Relaxed structures from a DFT study of a Si dangling bond (backed by three O) near the interface of SiO2 on Si(001) (model 2)

They can include metastable forms and reference structures, such as a clean host or a free molecule. Learned potentials proposed many of the starting structures, and made any amorphous part.

A reaction's end (FH6O84Si167, net moment 1 μB), relaxed in r2SCAN:
258
Lattice="12.1738 0 0 0 12.1738 0 0.0833 -0.0539 29.9199" pbc="T T T"
H 12.124 8.205 0.064
Si 9.074 6.951 0.202
Si 7.004 10.741 0.571
Si 4.109 5.253 0.667
O 7.856 7.933 0.66
Si 0.904 0.399 0.824
O 8.613 5.574 0.919
H 3.52 1.227 1.106
Si 10.069 3.011 1.109
O 3.874 6.806 1.054
Si 11.166 7.76 1.092
O 2.028 11.422 1.135
Si 4.904 1.76 1.215
Si 0.03 4.103 1.228
Si 10.885 11.635 1.27
Si 7.315 8.828 1.947
O 2.987 9.104 1.879
Si 6.135 0.06 2.224
Si 8.733 4.596 2.229
Si 1.129 2.33 2.298
Si 4.727 3.757 2.368
Si 3.541 7.654 2.411
Si 2.505 10.566 2.447
Si 9.915 1.15 2.494
Si 12.056 6.074 2.466
Si 10.985 9.649 2.474
Si 6.735 4.272 3.526
Si 5.586 7.996 3.507
Si 7.923 0.662 3.641
Si 9.027 9.181 3.627
Si 4.342 11.497 3.616
Si 2.953 2.998 3.68
Si 1.799 6.678 3.701
Si 10.273 5.461 3.819
Si 0.634 10.221 3.827
Si 11.646 1.81 3.88
Si 6.129 6.121 4.893
Si 3.675 1.161 4.978
Si 7.306 2.481 4.989
Si 2.392 4.836 5.045
Si 9.64 7.346 5.048
Si 4.939 9.714 5.012
Si 8.49 10.991 5.018
Si 0.05 12.104 5.131
Si 10.972 3.656 5.155
Si 1.225 8.43 5.166
Si 5.487 1.827 6.347
Si 4.293 5.474 6.302
Si 1.895 0.559 6.42
Si 9.112 3.032 6.421
Si 7.858 6.697 6.401
Si 11.505 7.884 6.431
Si 3.107 9.092 6.4
Si 6.704 10.356 6.403
Si 10.336 11.535 6.402
Si 0.619 4.268 6.481
Si 6.099 0.01 7.735
Si 4.884 3.655 7.711
Si 3.688 7.268 7.737
Si 9.741 1.191 7.757
Si 1.254 2.398 7.767
Si 8.504 4.868 7.761
Si 12.149 6.085 7.814
Si 7.286 8.525 7.762
Si 10.943 9.724 7.779
Si 2.488 10.915 7.773
Si 7.925 0.579 9.107
Si 11.588 1.775 9.112
Si 3.073 3.036 9.11
Si 6.692 4.24 9.118
Si 10.325 5.454 9.148
Si 1.844 6.711 9.111
Si 5.475 7.907 9.123
Si 9.115 9.113 9.121
Si 0.627 10.325 9.112
Si 4.298 11.569 9.117
Si 2.456 4.875 10.449
Si 3.676 1.204 10.487
Si 7.296 2.384 10.461
Si 10.952 3.595 10.459
Si 6.108 6.088 10.468
Si 9.733 7.306 10.484
Si 1.234 8.525 10.5
Si 4.885 9.749 10.474
Si 8.536 10.941 10.484
Si 0.031 12.132 10.502
Si 9.126 2.953 11.808
Si 0.614 4.255 11.774
Si 4.288 5.474 11.815
Si 7.919 6.71 11.843
Si 11.553 7.921 11.846
Si 3.064 9.175 11.846
Si 6.705 10.358 11.831
Si 1.867 0.569 11.866
Si 5.493 1.788 11.863
Si 10.376 11.501 11.861
Si 1.269 2.456 13.124
Si 8.511 4.81 13.096
Si 12.126 6.056 13.134
Si 3.7 7.329 13.132
Si 9.731 1.133 13.204
Si 4.921 3.652 13.181
Si 7.354 8.58 13.197
Si 10.992 9.71 13.299
Si 2.459 10.936 13.315
Si 6.046 12.119 13.251
Si 11.62 1.823 14.432
Si 1.812 6.731 14.366
Si 3.097 3.039 14.501
Si 6.762 4.246 14.542
Si 10.279 5.395 14.48
Si 5.529 7.949 14.505
Si 7.887 0.498 14.582
Si 9.144 9.132 14.665
Si 0.635 10.327 14.713
Si 4.279 11.498 14.736
Si 2.546 4.983 15.69
Si 10.966 3.579 15.83
Si 6.362 6.192 15.815
Si 0.051 0.135 15.919
Si 7.428 2.409 15.86
Si 9.41 7.098 15.858
Si 3.691 1.279 15.956
Si 1.173 8.348 15.951
Si 4.869 9.57 16.103
Si 8.499 10.935 16.108
O 7.876 6.651 16.432
Si 0.611 4.508 16.96
Si 4.226 6.037 17.027
Si 10.188 0.173 17.098
Si 11.49 7.314 17.112
Si 5.587 1.979 17.202
Si 9.363 2.495 17.236
Si 1.81 0.914 17.322
Si 3.218 8.229 17.277
Si 6.748 9.971 17.534
O 12.13 5.886 17.611
O 5.322 3.349 18.039
H 2.186 11.965 18.221
O 6.044 0.886 18.306
Si 1.46 3.006 18.502
O 11.317 8.175 18.473
O 9.069 3.126 18.745
Si 4.272 4.397 18.687
O 3.002 8.547 18.88
O 2.901 3.588 19.026
Si 6.118 11.632 19.051
Si 10.651 11.637 19.228
Si 7.267 8.394 19.333
O 9.896 10.207 19.314
O 8.827 7.865 19.386
O 6.256 7.111 19.482
Si 10.232 8.659 19.551
O 0.468 2.929 19.782
O 4.668 11.395 19.75
O 12.191 11.592 19.779
O 4.887 4.918 20.089
O 9.849 0.434 20.229
O 7.299 11.687 20.16
Si 8.894 3.135 20.368
Si 2.945 8.331 20.487
Si 5.38 6.354 20.639
H 7.041 9.196 20.559
O 2.373 0.014 20.836
O 7.956 1.926 20.895
O 1.445 7.922 20.932
Si 8.402 0.361 21.003
O 8.163 4.464 20.963
O 4.063 7.25 20.966
O 10.956 8.571 20.978
Si 3.703 11.265 21.034
O 10.352 3.051 21.059
Si 0.783 12.066 21.142
Si 11.923 2.752 21.211
O 3.271 9.726 21.214
O 0.148 1.265 21.708
Si 12.204 7.86 21.715
O 11.78 6.305 21.781
O 6.293 6.008 21.94
O 0.254 3.796 22.331
Si 7.303 4.782 22.312
O 0.609 10.951 22.28
O 4.515 11.682 22.352
F 7.067 0.125 22.846
O 6.518 3.447 22.817
Si 12.062 5.236 22.947
O 0.089 8.598 23.173
Si 12.181 10.176 23.545
H 7.55 11.758 23.474
O 8.254 5.228 23.558
O 1.169 5.795 23.739
O 10.659 10.71 23.793
Si 4.532 0.025 23.872
O 4.911 1.587 23.87
O 10.833 5.261 23.984
Si 6.079 2.651 24.156
O 3.046 11.954 24.469
Si 9.43 4.793 24.587
O 9.541 3.18 24.722
O 8.1 10.797 24.703
O 5.56 11.384 24.824
O 7.308 1.885 24.909
O 0.896 10.475 24.873
O 5.606 6.37 24.969
O 6.37 8.888 24.987
Si 9.685 11.114 25.018
O 3.229 5.246 25.086
O 9.659 0.552 25.227
O 5.469 3.755 25.16
Si 1.642 5.423 25.22
Si 6.675 10.406 25.426
Si 8.832 1.939 25.462
Si 4.743 5.124 25.543
Si 2.311 10.97 25.506
O 0.969 3.992 25.629
Si 6.046 7.608 25.908
O 3.252 9.704 25.873
O 9.2 5.478 26.046
O 1.242 6.647 26.208
O 10.159 10.153 26.226
O 2.887 2.416 26.597
O 0.419 1.572 26.814
Si 1.362 2.915 26.782
O 7.363 7.238 26.764
O 4.835 7.942 26.925
O 2.068 11.712 26.917
O 8.82 2.247 27.043
O 6.73 10.509 27.05
H 3.618 2.687 27.164
O 4.757 5.212 27.16
Si 8.29 6.017 27.273
Si 3.696 9.02 27.281
O 11.977 8.531 27.488
Si 1.057 7.458 27.598
Si 11.046 9.879 27.556
Si 0.827 0.235 27.668
O 7.331 4.798 27.772
O 11.884 11.247 27.792
O 2.395 8.321 27.942
O 5.425 2.929 28.079
O 1.129 3.703 28.159
Si 5.792 4.516 28.171
O 5.541 0.3 28.265
O 4.401 10.087 28.294
Si 5.831 10.868 28.391
O 9.237 0.151 28.518
O 9.173 6.587 28.514
Si 8.88 1.732 28.556
O 0.896 6.296 28.738
O 9.953 9.781 28.77
Si 5.867 1.689 29.042
O 1.196 0.727 29.168
O 7.457 1.872 29.304
Si 1.306 4.806 29.303
O 9.9 2.635 29.421
O 5.515 5.116 29.638
Si 9.356 11.091 29.602
O 2.885 4.748 29.735

A reaction's end (FH6O84Si167, net moment 1 μB), relaxed in r2SCAN:
258
Lattice="12.1738 0 0 0 12.1738 0 0.0833 -0.0539 29.9199" pbc="T T T"
H 12.123 8.183 0.051
Si 9.065 6.95 0.2
Si 7.024 10.749 0.535
Si 4.106 5.251 0.661
O 7.849 7.934 0.657
Si 0.934 0.411 0.81
O 8.603 5.576 0.922
H 3.529 1.234 1.112
Si 10.061 3.011 1.095
O 3.867 6.803 1.052
Si 11.162 7.757 1.084
O 2.044 11.425 1.137
Si 4.914 1.763 1.212
Si 0.024 4.099 1.216
Si 10.908 11.647 1.251
Si 7.315 8.844 1.933
O 2.986 9.103 1.88
Si 6.147 0.056 2.207
Si 8.733 4.595 2.228
Si 1.133 2.336 2.293
Si 4.737 3.761 2.363
Si 3.541 7.652 2.408
Si 2.512 10.567 2.448
Si 9.921 1.15 2.481
Si 12.053 6.071 2.457
Si 10.992 9.657 2.457
Si 6.737 4.274 3.529
Si 5.587 8.002 3.501
Si 7.928 0.662 3.632
Si 9.031 9.189 3.614
Si 4.352 11.499 3.609
Si 2.957 3.006 3.674
Si 1.795 6.678 3.698
Si 10.273 5.461 3.816
Si 0.635 10.223 3.821
Si 11.648 1.813 3.871
Si 6.128 6.127 4.891
Si 3.677 1.165 4.971
Si 7.307 2.479 4.985
Si 2.39 4.839 5.045
Si 9.637 7.352 5.039
Si 4.937 9.715 5.01
Si 8.49 10.993 5.012
Si 0.048 12.106 5.125
Si 10.971 3.657 5.152
Si 1.221 8.431 5.162
Si 5.486 1.83 6.345
Si 4.289 5.48 6.303
Si 1.894 0.563 6.413
Si 9.111 3.034 6.42
Si 7.855 6.704 6.399
Si 11.5 7.888 6.427
Si 3.102 9.094 6.398
Si 6.703 10.359 6.4
Si 10.334 11.539 6.398
Si 0.616 4.271 6.48
Si 6.095 0.011 7.734
Si 4.88 3.659 7.711
Si 3.678 7.271 7.74
Si 9.737 1.193 7.757
Si 1.249 2.398 7.766
Si 8.499 4.873 7.76
Si 12.141 6.089 7.812
Si 7.278 8.53 7.763
Si 10.936 9.728 7.776
Si 2.483 10.919 7.77
Si 7.92 0.583 9.107
Si 11.583 1.777 9.113
Si 3.066 3.037 9.111
Si 6.686 4.248 9.121
Si 10.317 5.46 9.15
Si 1.831 6.714 9.116
Si 5.463 7.916 9.128
Si 9.107 9.118 9.12
Si 0.62 10.332 9.109
Si 4.292 11.57 9.117
Si 3.667 1.202 10.488
Si 7.287 2.388 10.461
Si 10.942 3.598 10.459
Si 2.44 4.873 10.452
Si 6.097 6.098 10.472
Si 9.724 7.315 10.486
Si 1.224 8.534 10.501
Si 4.869 9.755 10.488
Si 8.525 10.944 10.486
Si 12.194 12.132 10.506
Si 9.116 2.959 11.81
Si 0.599 4.249 11.783
Si 4.271 5.481 11.812
Si 7.909 6.729 11.848
Si 11.543 7.937 11.849
Si 6.695 10.366 11.84
Si 1.858 0.563 11.87
Si 5.483 1.79 11.863
Si 3.042 9.185 11.862
Si 10.362 11.501 11.866
Si 1.247 2.439 13.132
Si 8.498 4.823 13.089
Si 12.121 6.069 13.125
Si 3.684 7.334 13.137
Si 9.709 1.132 13.206
Si 4.901 3.656 13.17
Si 7.349 8.598 13.218
Si 10.977 9.719 13.319
Si 2.428 10.942 13.345
Si 6.032 12.125 13.26
Si 11.598 1.791 14.443
Si 1.798 6.736 14.376
Si 3.079 3.036 14.493
Si 6.738 4.265 14.524
Si 10.269 5.427 14.46
Si 5.514 7.955 14.507
Si 7.868 0.515 14.595
Si 9.134 9.162 14.703
Si 4.265 11.498 14.746
Si 0.596 10.342 14.763
Si 2.54 4.978 15.685
Si 7.396 2.442 15.849
Si 10.971 3.598 15.766
Si 6.349 6.198 15.812
Si 9.399 7.109 15.87
Si 12.147 0.141 16.011
Si 3.662 1.28 15.954
Si 1.154 8.345 15.972
Si 4.854 9.563 16.112
Si 8.485 10.982 16.156
O 7.864 6.649 16.433
Si 0.608 4.477 16.942
Si 4.218 6.026 17.028
Si 11.483 7.281 17.131
Si 10.099 0.278 17.243
Si 5.559 1.983 17.19
Si 9.351 2.61 17.177
Si 1.792 0.902 17.338
Si 3.205 8.217 17.29
Si 6.744 9.945 17.538
O 12.121 5.845 17.596
O 5.307 3.323 18.081
O 6.017 0.837 18.241
H 2.16 11.944 18.227
Si 1.451 2.989 18.502
O 11.332 8.07 18.537
O 9.143 3.397 18.631
Si 4.257 4.392 18.696
O 2.995 8.524 18.896
O 2.879 3.596 19.031
Si 6.006 11.595 19.005
O 9.9 10.159 19.167
O 8.829 7.842 19.429
Si 7.273 8.382 19.352
Si 10.491 11.649 19.394
O 6.25 7.11 19.499
Si 10.238 8.639 19.556
O 4.52 11.363 19.615
O 0.459 2.908 19.783
O 12.055 11.672 19.861
O 4.864 4.926 20.097
Si 8.902 3.226 20.227
O 7.051 11.696 20.252
O 7.882 1.991 20.452
Si 2.933 8.325 20.505
O 9.637 0.068 20.646
H 7.049 9.2 20.567
Si 5.37 6.353 20.654
O 2.324 0.027 20.801
O 1.434 7.909 20.946
Si 8.113 0.486 20.955
O 10.3 2.875 20.952
O 8.239 4.505 20.969
O 4.063 7.26 20.996
O 10.966 8.668 20.987
Si 3.651 11.269 20.973
Si 11.886 2.739 21.196
O 3.239 9.734 21.218
Si 0.749 12.094 21.179
Si 12.189 7.905 21.729
O 0.155 1.298 21.774
O 11.704 6.367 21.795
O 6.299 5.985 21.938
O 4.559 11.723 22.22
O 0.123 3.844 22.281
Si 7.337 4.783 22.306
O 0.657 10.959 22.298
F 7.91 0.397 22.515
O 6.605 3.399 22.75
Si 12.006 5.279 22.939
O 0.111 8.617 23.19
O 8.245 5.23 23.576
Si 12.219 10.197 23.568
O 4.962 1.576 23.75
O 1.147 5.786 23.706
Si 4.601 0.01 23.764
O 10.71 10.749 23.783
O 10.814 5.288 24.011
H 9.276 7.965 23.957
Si 6.112 2.638 24.098
O 3.14 11.909 24.409
Si 9.421 4.783 24.606
O 5.705 11.4 24.628
O 9.536 3.168 24.704
O 8.205 10.624 24.777
O 7.307 1.868 24.885
O 6.31 8.881 24.946
O 0.962 10.486 24.877
O 3.228 5.231 25.011
O 5.603 6.359 24.952
Si 9.72 11.097 25.018
O 5.472 3.753 25.065
O 9.655 0.536 25.231
Si 1.643 5.408 25.182
Si 6.723 10.391 25.345
Si 8.829 1.916 25.441
Si 4.735 5.105 25.493
Si 2.388 10.976 25.486
O 0.968 3.98 25.601
Si 6.045 7.605 25.879
O 3.313 9.707 25.878
O 9.202 5.45 26.068
O 1.267 6.625 26.187
O 10.313 10.185 26.215
O 2.914 2.461 26.537
O 7.382 7.248 26.715
O 0.452 1.557 26.811
Si 1.378 2.912 26.757
O 4.858 7.91 26.935
O 2.152 11.757 26.88
O 8.806 2.248 27.022
O 6.666 10.534 26.978
O 4.723 5.162 27.111
H 3.625 2.645 27.16
Si 8.277 6.023 27.266
Si 3.729 8.998 27.283
O 12.016 8.506 27.492
Si 1.087 7.433 27.582
Si 11.127 9.879 27.564
Si 0.903 0.233 27.666
O 7.3 4.814 27.751
O 2.423 8.295 27.924
O 12.006 11.213 27.851
O 5.426 2.918 28.07
O 1.15 3.691 28.139
Si 5.766 4.51 28.143
O 5.504 0.295 28.261
O 4.41 10.058 28.317
Si 5.828 10.867 28.353
O 9.28 0.155 28.49
Si 8.884 1.726 28.531
O 9.151 6.588 28.514
O 0.915 6.278 28.725
O 10.001 9.789 28.754
Si 5.865 1.678 29.032
O 1.275 0.747 29.161
O 7.458 1.83 29.282
Si 1.309 4.789 29.292
O 9.883 2.647 29.406
O 5.49 5.125 29.604
Si 9.389 11.095 29.577
O 2.879 4.726 29.75

A reaction's end (FH6O84Si167, net moment 1 μB), relaxed in HSE06:
258
Lattice="12.1738 0 0 0 12.1738 0 0.0833 -0.0539 29.9199" pbc="T T T"
H 12.097 8.163 0.076
Si 9.049 6.94 0.239
Si 7.041 10.746 0.573
Si 4.105 5.253 0.677
O 7.836 7.926 0.691
Si 0.928 0.41 0.842
O 8.593 5.572 0.965
Si 10.059 3.015 1.134
O 3.889 6.8 1.084
Si 11.144 7.751 1.118
H 3.524 1.224 1.163
Si 4.911 1.751 1.242
Si 0.017 4.105 1.243
O 2.042 11.431 1.166
Si 10.913 11.646 1.304
O 2.986 9.102 1.9
Si 7.314 8.84 1.967
Si 6.152 0.052 2.235
Si 1.13 2.341 2.311
Si 8.733 4.592 2.268
Si 4.742 3.758 2.376
Si 3.543 7.655 2.429
Si 9.923 1.154 2.517
Si 12.047 6.072 2.488
Si 10.991 9.65 2.491
Si 2.513 10.564 2.468
Si 5.586 8.007 3.525
Si 6.734 4.27 3.553
Si 9.029 9.187 3.64
Si 4.354 11.496 3.627
Si 7.928 0.662 3.657
Si 2.959 3.006 3.684
Si 1.795 6.679 3.714
Si 10.272 5.461 3.846
Si 0.638 10.22 3.841
Si 11.653 1.818 3.895
Si 6.125 6.127 4.905
Si 3.677 1.165 4.98
Si 7.304 2.478 5.006
Si 4.938 9.717 5.029
Si 8.49 10.993 5.031
Si 2.39 4.838 5.055
Si 9.635 7.352 5.06
Si 0.05 12.105 5.138
Si 10.971 3.657 5.175
Si 1.222 8.429 5.179
Si 4.287 5.479 6.312
Si 1.895 0.563 6.421
Si 5.483 1.829 6.358
Si 9.108 3.034 6.435
Si 7.85 6.702 6.41
Si 11.499 7.887 6.438
Si 3.103 9.094 6.409
Si 6.703 10.36 6.413
Si 10.336 11.537 6.408
Si 0.618 4.272 6.493
Si 6.093 0.011 7.741
Si 4.877 3.659 7.718
Si 3.678 7.271 7.746
Si 9.738 1.191 7.761
Si 1.249 2.397 7.771
Si 8.492 4.874 7.767
Si 12.139 6.09 7.82
Si 7.275 8.528 7.769
Si 10.934 9.725 7.782
Si 2.482 10.919 7.775
Si 7.922 0.58 9.105
Si 11.581 1.778 9.114
Si 3.065 3.035 9.113
Si 6.68 4.251 9.127
Si 10.311 5.462 9.149
Si 1.83 6.717 9.116
Si 5.462 7.916 9.13
Si 9.104 9.113 9.121
Si 0.618 10.331 9.107
Si 4.291 11.568 9.118
Si 2.439 4.875 10.445
Si 3.666 1.198 10.485
Si 7.289 2.385 10.452
Si 10.935 3.601 10.452
Si 6.091 6.103 10.476
Si 9.718 7.312 10.489
Si 1.22 8.535 10.498
Si 4.869 9.754 10.486
Si 8.523 10.939 10.48
Si 12.189 12.129 10.499
Si 5.489 1.783 11.848
Si 9.112 2.956 11.801
Si 0.593 4.261 11.763
Si 4.262 5.485 11.81
Si 11.539 7.94 11.842
Si 6.696 10.365 11.833
Si 1.853 0.557 11.856
Si 7.903 6.725 11.852
Si 3.039 9.183 11.851
Si 10.359 11.492 11.855
Si 1.236 2.445 13.089
Si 4.915 3.653 13.143
Si 8.49 4.813 13.085
Si 12.118 6.074 13.115
Si 3.66 7.336 13.136
Si 9.704 1.123 13.184
Si 7.346 8.601 13.212
Si 6.034 12.123 13.25
Si 10.975 9.717 13.314
Si 2.42 10.934 13.33
Si 11.599 1.779 14.397
Si 3.075 3.042 14.424
Si 10.27 5.419 14.438
Si 1.771 6.756 14.392
Si 6.736 4.246 14.526
Si 5.502 7.952 14.482
Si 7.873 0.512 14.584
Si 9.131 9.166 14.698
Si 4.255 11.5 14.718
Si 0.596 10.333 14.755
Si 2.564 4.973 15.63
Si 10.973 3.576 15.719
Si 6.344 6.2 15.785
Si 9.391 7.1 15.844
Si 3.639 1.302 15.885
Si 7.402 2.42 15.859
Si 12.151 0.142 15.963
Si 1.108 8.348 16.019
Si 4.823 9.557 16.075
Si 8.486 10.991 16.15
O 7.858 6.649 16.401
Si 0.646 4.416 16.857
Si 4.214 6.045 16.985
Si 5.509 2.002 17.14
Si 10.097 0.306 17.217
Si 9.369 2.623 17.166
Si 11.438 7.203 17.163
Si 1.8 0.898 17.295
Si 3.186 8.216 17.285
O 12.157 5.781 17.477
Si 6.699 9.971 17.487
O 5.333 3.38 17.985
O 5.756 0.849 18.247
H 2.208 11.939 18.166
Si 1.49 2.981 18.459
O 9.204 3.447 18.606
Si 4.278 4.416 18.644
O 11.176 7.673 18.686
O 2.997 8.489 18.901
O 10.344 10.088 18.889
Si 5.889 11.581 18.942
O 2.92 3.592 18.968
Si 10.691 11.618 19.27
Si 7.164 8.505 19.394
O 6.269 7.138 19.509
O 8.743 8.143 19.609
Si 10.276 8.641 19.576
O 4.481 11.235 19.646
O 0.527 2.953 19.761
O 12.202 11.774 19.842
Si 8.273 0.509 19.904
O 4.885 4.941 20.047
O 6.994 11.739 20.142
Si 8.972 3.264 20.206
O 7.984 2.001 20.422
Si 2.924 8.29 20.509
O 9.673 12.081 20.473
Si 5.388 6.352 20.64
H 6.745 9.316 20.558
O 2.4 0.055 20.895
O 10.373 2.914 20.91
O 1.429 7.85 20.944
O 8.285 4.51 20.974
O 4.077 7.248 20.998
O 11.009 8.756 21.001
Si 3.657 11.208 21.027
Si 0.814 -0.003 21.208
Si 11.953 2.807 21.171
O 3.166 9.696 21.251
Si 12.198 7.945 21.744
O 0.233 1.384 21.781
O 6.316 5.96 21.918
O 11.644 6.438 21.866
O 0.159 3.929 22.246
Si 7.368 4.776 22.299
O 0.624 11.048 22.321
O 4.592 11.6 22.272
F 7.862 0.21 22.675
O 6.646 3.392 22.741
Si 12.001 5.323 22.962
O 0.162 8.679 23.189
H 7.897 11.664 23.268
O 8.267 5.227 23.575
Si 0.068 10.247 23.583
O 5.013 1.538 23.706
O 1.138 5.825 23.737
Si 4.633 -0.017 23.778
O 10.728 10.757 23.853
O 10.825 5.269 24.048
Si 6.129 2.628 24.072
O 3.177 11.936 24.45
Si 9.422 4.787 24.629
O 8.201 10.676 24.733
O 5.722 11.382 24.676
O 9.536 3.176 24.761
O 7.306 1.895 24.92
O 0.989 10.532 24.887
O 5.429 3.741 25.002
O 3.229 5.277 25.025
O 5.626 6.349 24.958
O 6.369 8.867 24.989
Si 9.735 11.108 25.071
Si 1.645 5.437 25.203
O 9.644 0.54 25.288
Si 6.74 10.38 25.39
Si 8.822 1.929 25.485
Si 4.739 5.097 25.476
Si 2.405 11.011 25.515
O 0.986 4.006 25.627
Si 6.05 7.584 25.903
O 3.317 9.736 25.911
O 9.184 5.468 26.083
O 1.263 6.645 26.216
O 10.244 10.167 26.274
O 2.912 2.481 26.568
O 0.455 1.584 26.841
Si 1.381 2.937 26.783
O 7.358 7.228 26.774
O 4.835 7.898 26.916
O 2.152 11.786 26.906
O 6.72 10.532 27.013
O 8.795 2.239 27.067
O 4.752 5.13 27.092
H 3.624 2.649 27.19
Si 8.27 6.008 27.303
Si 3.734 9.001 27.297
O 12.018 8.527 27.52
Si 1.087 7.451 27.607
Si 11.118 9.888 27.599
Si 0.895 0.252 27.683
O 7.306 4.789 27.78
O 11.99 11.233 27.823
O 2.425 8.312 27.942
O 5.422 2.899 28.097
O 1.147 3.716 28.163
Si 5.768 4.489 28.152
O 5.521 0.275 28.29
O 4.456 10.031 28.33
Si 5.861 10.855 28.386
O 9.286 0.163 28.55
Si 8.877 1.728 28.578
O 9.139 6.572 28.552
O 0.916 6.299 28.75
O 10.022 9.804 28.808
Si 5.86 1.661 29.06
O 1.247 0.737 29.189
O 7.449 1.821 29.32
Si 1.298 4.808 29.319
O 9.865 2.657 29.449
O 5.467 5.119 29.598
Si 9.401 11.104 29.63
O 2.859 4.744 29.793
